Relaxed structures from a DFT study of CH3NCH2 adsorbed on Si-terminated CoSi2(111)

They can include metastable forms and reference structures, such as a clean host or a free molecule. Learned potentials proposed many of the starting structures, and made any amorphous part.

A slab (C2Co36H5NSi72), relaxed in rev-vdW-DF2 with the first 54 atoms held:
116
Lattice="11.3475 0 0 -5.6737 9.8272 0 0 0 27.5" pbc="T T F"
Si 0 2.184 6
Si 3.783 2.184 6
Si 7.565 2.184 6
Si -1.891 5.46 6
Si 1.891 5.46 6
Si 5.674 5.46 6
Si -3.782 8.735 6
Si 0 8.735 6
Si 3.783 8.735 6
Co 1.891 1.092 6.772
Co 5.674 1.092 6.772
Co 9.456 1.092 6.772
Co 0 4.368 6.772
Co 3.783 4.368 6.772
Co 7.565 4.368 6.772
Co -1.891 7.643 6.772
Co 1.891 7.643 6.772
Co 5.674 7.643 6.772
Si 0 0 7.544
Si 3.783 0 7.544
Si 7.565 0 7.544
Si -1.891 3.276 7.544
Si 1.891 3.276 7.544
Si 5.674 3.276 7.544
Si -3.783 6.552 7.544
Si 0 6.552 7.544
Si 3.783 6.552 7.544
Si 1.891 1.092 9.088
Si 5.674 1.092 9.088
Si 9.456 1.092 9.088
Si 0 4.368 9.088
Si 3.783 4.368 9.088
Si 7.565 4.368 9.088
Si -1.891 7.643 9.088
Si 1.891 7.643 9.088
Si 5.674 7.643 9.088
Co 0 0 9.861
Co 3.783 0 9.861
Co 7.565 0 9.861
Co -1.891 3.276 9.861
Co 1.891 3.276 9.861
Co 5.674 3.276 9.861
Co -3.783 6.552 9.861
Co 0 6.552 9.861
Co 3.783 6.552 9.861
Si 0 2.184 10.633
Si 3.783 2.184 10.633
Si 7.565 2.184 10.633
Si -1.891 5.46 10.633
Si 1.891 5.46 10.633
Si 5.674 5.46 10.633
Si -3.782 8.735 10.633
Si 0 8.735 10.633
Si 3.783 8.735 10.633
Si 7.597 0 12.192
Si -1.861 3.267 12.182
Si 1.926 3.258 12.192
Si 5.706 3.263 12.186
Si -3.752 6.526 12.196
Si 0.034 6.526 12.198
Si 3.806 6.524 12.192
Si -5.645 9.812 12.189
Si -1.855 9.808 12.19
Co 0.029 2.174 12.938
Co 3.818 2.167 12.937
Co 5.692 5.44 12.941
Co -3.754 8.721 12.93
Co 0.036 8.719 12.932
Co 3.806 8.712 12.925
Co 7.591 2.189 12.96
Co -1.859 5.443 12.954
Co 1.919 5.43 12.951
Si 1.917 1.083 13.699
Si 5.704 1.08 13.709
Si 9.477 1.078 13.67
Si 0.015 4.348 13.734
Si 3.807 4.342 13.734
Si 7.586 4.374 13.742
Si -1.862 7.632 13.705
Si 1.913 7.619 13.707
Si 5.696 7.628 13.699
Si 3.792 2.148 15.239
Si 5.662 5.448 15.241
Si -3.751 8.744 15.232
Si 0.044 8.731 15.246
Si 3.801 8.703 15.234
Si 0.042 2.154 15.253
Si 7.598 2.224 15.268
Si -1.885 5.432 15.285
Si 1.913 5.396 15.272
Co 9.489 1.059 15.942
Co 1.92 1.074 16.01
Co 5.72 1.091 16.012
Co -1.834 7.648 16.007
Co 1.912 7.596 16.009
Co 5.684 7.627 16.004
Co -0.019 4.319 16.051
Co 3.847 4.313 16.062
Co 7.54 4.483 16.081
Si -3.739 6.683 16.632
Si 1.926 9.792 16.641
Si 1.905 3.264 16.713
Si 0.023 6.527 16.685
Si 3.788 6.532 16.683
Si -5.664 9.81 16.674
Si -1.851 9.825 16.682
Si 5.702 3.185 16.823
Si 9.436 3.199 16.78
N 6.978 3.915 17.953
C 8.255 3.262 18.359
H 8.088 2.242 18.748
H 5.552 5.32 18.656
C 6.46 4.809 19.004
H 8.716 3.87 19.154
H 7.216 5.567 19.268
H 6.213 4.218 19.903

A slab (C2Co36H5NSi72), relaxed in rev-vdW-DF2 with the first 54 atoms held:
116
Lattice="11.3475 0 0 -5.6737 9.8272 0 0 0 27.5" pbc="T T F"
Si 0 2.184 6
Si 3.783 2.184 6
Si 7.565 2.184 6
Si -1.891 5.46 6
Si 1.891 5.46 6
Si 5.674 5.46 6
Si -3.782 8.735 6
Si 0 8.735 6
Si 3.783 8.735 6
Co 1.891 1.092 6.772
Co 5.674 1.092 6.772
Co 9.456 1.092 6.772
Co 0 4.368 6.772
Co 3.783 4.368 6.772
Co 7.565 4.368 6.772
Co -1.891 7.643 6.772
Co 1.891 7.643 6.772
Co 5.674 7.643 6.772
Si 0 0 7.544
Si 3.783 0 7.544
Si 7.565 0 7.544
Si -1.891 3.276 7.544
Si 1.891 3.276 7.544
Si 5.674 3.276 7.544
Si -3.783 6.552 7.544
Si 0 6.552 7.544
Si 3.783 6.552 7.544
Si 1.891 1.092 9.088
Si 5.674 1.092 9.088
Si 9.456 1.092 9.088
Si 0 4.368 9.088
Si 3.783 4.368 9.088
Si 7.565 4.368 9.088
Si -1.891 7.643 9.088
Si 1.891 7.643 9.088
Si 5.674 7.643 9.088
Co 0 0 9.861
Co 3.783 0 9.861
Co 7.565 0 9.861
Co -1.891 3.276 9.861
Co 1.891 3.276 9.861
Co 5.674 3.276 9.861
Co -3.783 6.552 9.861
Co 0 6.552 9.861
Co 3.783 6.552 9.861
Si 0 2.184 10.633
Si 3.783 2.184 10.633
Si 7.565 2.184 10.633
Si -1.891 5.46 10.633
Si 1.891 5.46 10.633
Si 5.674 5.46 10.633
Si -3.782 8.735 10.633
Si 0 8.735 10.633
Si 3.783 8.735 10.633
Si 3.808 0.011 12.195
Si -1.862 3.267 12.185
Si 1.917 3.263 12.185
Si 5.693 3.267 12.188
Si 0.041 6.524 12.197
Si 3.804 6.534 12.19
Si 7.565 6.527 12.198
Si -5.645 9.809 12.185
Si 1.915 9.813 12.187
Co 0.027 2.169 12.921
Co 7.591 2.177 12.917
Co -1.873 5.45 12.926
Co -3.755 8.723 12.929
Co 0.023 8.716 12.925
Co 3.805 8.72 12.926
Co 3.801 2.206 12.978
Co 1.939 5.429 12.973
Co 5.664 5.432 12.979
Si 1.907 1.084 13.711
Si 5.695 1.083 13.682
Si 9.471 1.08 13.689
Si 0.016 4.354 13.7
Si 7.579 4.357 13.711
Si -1.872 7.632 13.703
Si 1.912 7.628 13.709
Si 5.693 7.638 13.707
Si 3.796 4.361 13.832
Si -0.03 2.152 15.209
Si 7.612 2.164 15.213
Si -1.884 5.445 15.237
Si -3.764 8.749 15.242
Si 0.021 8.73 15.238
Si 3.8 8.741 15.231
Si 3.777 2.201 15.289
Si 1.922 5.425 15.286
Si 5.662 5.445 15.299
Co 1.9 1.106 16.022
Co 5.693 1.096 15.963
Co 9.461 1.077 16.002
Co 0.012 4.347 15.994
Co 7.565 4.361 16.015
Co -1.885 7.64 16.006
Co 1.901 7.623 16.009
Co 5.71 7.646 16.008
Co 3.784 4.384 16.357
Si -0.017 6.548 16.646
Si 0.01 0.001 16.688
Si 5.761 3.228 16.666
Si -1.886 3.269 16.69
Si -3.759 6.551 16.69
Si 3.819 6.683 16.688
Si -1.874 9.823 16.665
Si 1.89 9.818 16.687
Si 1.735 3.19 16.802
N 2.806 3.995 18.057
C 4.13 3.508 18.24
H 4.173 2.412 18.338
H 1.436 5.487 18.646
H 4.675 4.037 19.032
C 2.309 4.957 19.046
H 3.093 5.691 19.295
H 2.011 4.41 19.954

A slab (C2Co36H5NSi72), relaxed in rev-vdW-DF2 with the first 54 atoms held:
116
Lattice="11.3475 0 0 -5.6737 9.8272 0 0 0 27.5" pbc="T T F"
Si 0 2.184 6
Si 3.783 2.184 6
Si 7.565 2.184 6
Si -1.891 5.46 6
Si 1.891 5.46 6
Si 5.674 5.46 6
Si -3.782 8.735 6
Si 0 8.735 6
Si 3.783 8.735 6
Co 1.891 1.092 6.772
Co 5.674 1.092 6.772
Co 9.456 1.092 6.772
Co 0 4.368 6.772
Co 3.783 4.368 6.772
Co 7.565 4.368 6.772
Co -1.891 7.643 6.772
Co 1.891 7.643 6.772
Co 5.674 7.643 6.772
Si 0 0 7.544
Si 3.783 0 7.544
Si 7.565 0 7.544
Si -1.891 3.276 7.544
Si 1.891 3.276 7.544
Si 5.674 3.276 7.544
Si -3.783 6.552 7.544
Si 0 6.552 7.544
Si 3.783 6.552 7.544
Si 1.891 1.092 9.088
Si 5.674 1.092 9.088
Si 9.456 1.092 9.088
Si 0 4.368 9.088
Si 3.783 4.368 9.088
Si 7.565 4.368 9.088
Si -1.891 7.643 9.088
Si 1.891 7.643 9.088
Si 5.674 7.643 9.088
Co 0 0 9.861
Co 3.783 0 9.861
Co 7.565 0 9.861
Co -1.891 3.276 9.861
Co 1.891 3.276 9.861
Co 5.674 3.276 9.861
Co -3.783 6.552 9.861
Co 0 6.552 9.861
Co 3.783 6.552 9.861
Si 0 2.184 10.633
Si 3.783 2.184 10.633
Si 7.565 2.184 10.633
Si -1.891 5.46 10.633
Si 1.891 5.46 10.633
Si 5.674 5.46 10.633
Si -3.782 8.735 10.633
Si 0 8.735 10.633
Si 3.783 8.735 10.633
Si -1.863 3.254 12.192
Si 1.91 3.254 12.194
Si 5.708 3.252 12.19
Si -3.751 6.533 12.188
Si 0.03 6.533 12.188
Si 3.811 6.544 12.195
Si -5.649 9.813 12.181
Si -1.861 9.809 12.187
Si 1.926 9.812 12.193
Co 3.808 2.166 12.935
Co 7.597 2.165 12.942
Co -1.863 5.442 12.935
Co 1.916 5.445 12.942
Co 5.703 5.44 12.93
Co -3.754 8.719 12.94
Co 0.027 8.718 12.934
Co 0.013 2.165 12.956
Co 3.808 8.731 12.961
Si 1.906 1.076 13.682
Si 5.7 1.075 13.703
Si 0.021 4.352 13.713
Si 3.803 4.355 13.696
Si 7.592 4.351 13.708
Si -1.865 7.628 13.701
Si 1.914 7.633 13.713
Si 5.697 7.634 13.682
Si 9.474 1.08 13.767
Si 3.816 2.176 15.242
Si 5.699 5.43 15.234
Si -1.871 5.463 15.236
Si 0.011 8.715 15.238
Si 0.005 2.156 15.273
Si 7.592 2.167 15.255
Si 1.91 5.448 15.258
Si -3.74 8.708 15.252
Si 3.805 8.748 15.286
Co 1.921 1.081 15.964
Co 5.692 1.084 16.01
Co 0.012 4.349 16.024
Co 3.808 4.355 15.998
Co 7.582 4.354 16.019
Co -1.861 7.625 16.014
Co 1.912 7.635 16.024
Co 5.702 7.611 15.963
Co 9.461 1.103 16.165
Si 1.923 3.272 16.647
Si 1.852 9.798 16.648
Si -1.887 3.322 16.651
Si 5.682 3.271 16.691
Si -3.765 6.535 16.681
Si 0.019 6.541 16.701
Si 3.805 6.53 16.657
Si -5.621 9.767 16.686
Si -1.865 9.817 16.679
C 9.892 1.096 18.233
N 11.075 0.279 18.337
H 10.072 2.099 18.688
H 9.034 0.66 18.782
H -4.374 9.281 19.431
C 0.414 0.086 19.592
H 0.743 1.051 20.018
H 5.428 9.418 20.327

A slab (C2Co36H5NSi72), relaxed in rev-vdW-DF2 with the first 54 atoms held:
116
Lattice="11.3475 0 0 -5.6737 9.8272 0 0 0 27.5" pbc="T T F"
Si 0 2.184 6
Si 3.783 2.184 6
Si 7.565 2.184 6
Si -1.891 5.46 6
Si 1.891 5.46 6
Si 5.674 5.46 6
Si -3.782 8.735 6
Si 0 8.735 6
Si 3.783 8.735 6
Co 1.891 1.092 6.772
Co 5.674 1.092 6.772
Co 9.456 1.092 6.772
Co 0 4.368 6.772
Co 3.783 4.368 6.772
Co 7.565 4.368 6.772
Co -1.891 7.643 6.772
Co 1.891 7.643 6.772
Co 5.674 7.643 6.772
Si 0 0 7.544
Si 3.783 0 7.544
Si 7.565 0 7.544
Si -1.891 3.276 7.544
Si 1.891 3.276 7.544
Si 5.674 3.276 7.544
Si -3.783 6.552 7.544
Si 0 6.552 7.544
Si 3.783 6.552 7.544
Si 1.891 1.092 9.088
Si 5.674 1.092 9.088
Si 9.456 1.092 9.088
Si 0 4.368 9.088
Si 3.783 4.368 9.088
Si 7.565 4.368 9.088
Si -1.891 7.643 9.088
Si 1.891 7.643 9.088
Si 5.674 7.643 9.088
Co 0 0 9.861
Co 3.783 0 9.861
Co 7.565 0 9.861
Co -1.891 3.276 9.861
Co 1.891 3.276 9.861
Co 5.674 3.276 9.861
Co -3.783 6.552 9.861
Co 0 6.552 9.861
Co 3.783 6.552 9.861
Si 0 2.184 10.633
Si 3.783 2.184 10.633
Si 7.565 2.184 10.633
Si -1.891 5.46 10.633
Si 1.891 5.46 10.633
Si 5.674 5.46 10.633
Si -3.782 8.735 10.633
Si 0 8.735 10.633
Si 3.783 8.735 10.633
Si -1.857 3.258 12.193
Si 1.924 3.256 12.193
Si 5.707 3.258 12.183
Si -3.749 6.531 12.194
Si 0.033 6.53 12.19
Si 3.817 6.531 12.194
Si -5.64 9.808 12.194
Si -1.858 9.808 12.193
Si 1.924 9.809 12.193
Co 0.03 2.167 12.943
Co 3.811 2.166 12.941
Co 7.598 2.168 12.94
Co -1.858 5.443 12.935
Co 1.918 5.443 12.932
Co 5.705 5.442 12.947
Co -3.753 8.718 12.943
Co 0.03 8.712 12.929
Co 3.813 8.719 12.942
Si 1.916 1.079 13.714
Si 5.699 1.079 13.689
Si 9.482 1.079 13.714
Si 0.025 4.354 13.716
Si 3.807 4.352 13.7
Si 7.589 4.352 13.705
Si -1.865 7.628 13.712
Si 1.915 7.627 13.709
Si 5.699 7.63 13.711
Si -1.865 5.443 15.248
Si 1.912 5.444 15.247
Si 0.025 8.716 15.24
Si 0.025 2.173 15.262
Si 3.805 2.171 15.265
Si 7.593 2.171 15.263
Si 5.698 5.445 15.274
Si -3.754 8.723 15.261
Si 3.807 8.724 15.259
Co 1.914 1.079 16.02
Co 5.698 1.079 15.975
Co 9.48 1.08 16.02
Co 0.022 4.358 16.022
Co 3.806 4.356 15.993
Co 7.583 4.354 16.001
Co -1.862 7.628 16.017
Co 1.909 7.628 16.013
Co 5.698 7.636 16.016
Si -1.876 3.273 16.687
Si 1.911 3.272 16.686
Si 5.687 3.253 16.738
Si -3.755 6.543 16.669
Si 0.019 6.542 16.697
Si 3.792 6.544 16.666
Si -5.656 9.82 16.698
Si -1.864 9.817 16.673
Si 1.902 9.815 16.668
N 5.676 3.271 18.644
H 5.885 5.369 18.678
H 5.826 1.232 18.833
C 5.758 2.193 19.35
C 5.541 4.564 19.339
H 4.483 4.732 19.58
H 6.145 4.559 20.256
H 5.761 2.249 20.443
